Relaxed structures: Im-3m V(100) on Ibam Na3AgO2(110)

4 cells of V(100) on 1 of Na3AgO2(110), with [010] along [001]; the film is strained by +1.1% and −2.1% in the plane and +0.6% along its normal. The learned potential PET-MAD placed the film on the substrate, for up to three pairs of terminations. DFT then relaxed up to 6 Å on each side of the interface, with the rest of the substrate held and the rest of the film rigid, and the same atoms of each slab alone.

The interface (Ag10Na30O20V32), relaxed in r2SCAN+rVV10:
92
Lattice="5.8319 0 0 -2.916 6.0257 0 0 0 50.4" pbc="T T F"
Na 4.107 0.372 7.218
O -0.296 1.925 7.71
Na -1.462 3.701 8.334
Na 1.273 3.345 8.373
O 0.104 5.243 8.899
Ag 2.864 1.202 9.547
Ag -0.078 1.171 9.597
O 2.88 3.207 10.13
Na -1.44 4.91 10.717
Na 1.472 4.893 10.722
O 0.014 0.518 11.574
Na 1.443 2.382 11.964
Na 4.363 2.386 11.959
O -0.006 4.226 12.4
Na -1.458 5.903 13.221
Na 1.458 5.903 13.221
O 2.916 1.617 13.705
Ag 0 3.59 14.38
Ag 2.916 3.59 14.38
O 2.916 5.564 15.055
Na 1.458 1.278 15.538
Na 4.374 1.278 15.538
O 0 2.949 16.364
Na -1.458 4.799 16.793
Na 1.458 4.799 16.793
O 2.916 0.623 17.222
Na 1.458 2.295 18.047
Na 4.374 2.295 18.047
O 2.916 4.035 18.531
Ag 0 6.008 19.206
Ag 2.916 6.008 19.206
O 0 1.955 19.88
Na -1.458 3.695 20.364
Na 1.458 3.695 20.364
O 0 5.367 21.19
Na 1.458 1.191 21.619
Na 4.374 1.191 21.619
O 2.916 3.041 22.047
Na -1.458 4.712 22.873
Na 1.458 4.712 22.873
O 0 0.426 23.357
Ag 0 2.4 24.032
Ag 2.916 2.4 24.032
O 0 4.373 24.706
Na 1.458 0.087 25.19
Na 4.374 0.087 25.19
O 2.916 1.764 26.006
Na 1.462 3.595 26.433
Na -1.454 3.601 26.455
O 2.902 5.438 26.889
Na 1.429 1.113 27.673
Na 4.366 1.125 27.702
O 0.012 2.807 28.271
Ag 0.053 4.798 28.815
Ag 2.919 4.774 28.874
O 2.856 0.777 29.376
Na 1.521 2.546 30.125
Na 4.4 2.227 30.24
O 3.068 4.044 30.911
Na -1.266 5.781 30.932
V 2.997 4.017 32.706
V 0.163 3.949 33.054
V 3.09 1.017 33.157
V 0.088 1.104 33.168
V -1.343 5.502 34.298
V 1.587 2.508 34.372
V 4.484 2.523 34.384
V 1.588 5.503 34.357
V 0.115 4.008 35.833
V 3.033 4.009 35.836
V 0.123 0.962 35.892
V 3.027 0.986 35.881
V 1.575 2.488 37.387
V 4.488 2.485 37.39
V -1.344 5.497 37.371
V 1.577 5.503 37.381
V 0.115 0.979 38.843
V 3.031 0.979 38.843
V 0.115 3.991 38.843
V 3.031 3.991 38.843
V 1.573 2.484 40.375
V 4.489 2.484 40.375
V -1.343 5.497 40.375
V 1.573 5.497 40.375
V 0.115 0.974 41.879
V 3.031 0.974 41.879
V 0.115 3.987 41.879
V 3.031 3.987 41.879
V 1.571 2.478 43.228
V 4.487 2.478 43.228
V -1.345 5.491 43.228
V 1.571 5.491 43.228

The strained slab of Im-3m V(100) alone (V32), relaxed in r2SCAN+rVV10:
32
Lattice="5.8319 0 0 -2.916 6.0257 0 0 0 24" pbc="T T F"
V 0.107 0.977 6.932
V 3.023 0.977 6.932
V 0.107 3.99 6.932
V 3.023 3.99 6.932
V 1.566 2.485 8.236
V 4.482 2.485 8.236
V -1.35 5.498 8.236
V 1.566 5.498 8.236
V 0.109 0.98 9.728
V 3.025 0.98 9.728
V 0.109 3.993 9.728
V 3.025 3.993 9.728
V 1.568 2.488 11.265
V 4.484 2.488 11.265
V -1.348 5.5 11.265
V 1.568 5.5 11.265
V 0.111 0.982 12.726
V 3.027 0.982 12.726
V 0.111 3.995 12.726
V 3.027 3.995 12.726
V 1.568 2.487 14.257
V 4.484 2.487 14.257
V -1.348 5.5 14.257
V 1.568 5.5 14.257
V 0.111 0.978 15.761
V 3.027 0.978 15.761
V 0.111 3.99 15.761
V 3.027 3.99 15.761
V 1.566 2.481 17.11
V 4.482 2.481 17.11
V -1.35 5.494 17.11
V 1.566 5.494 17.11
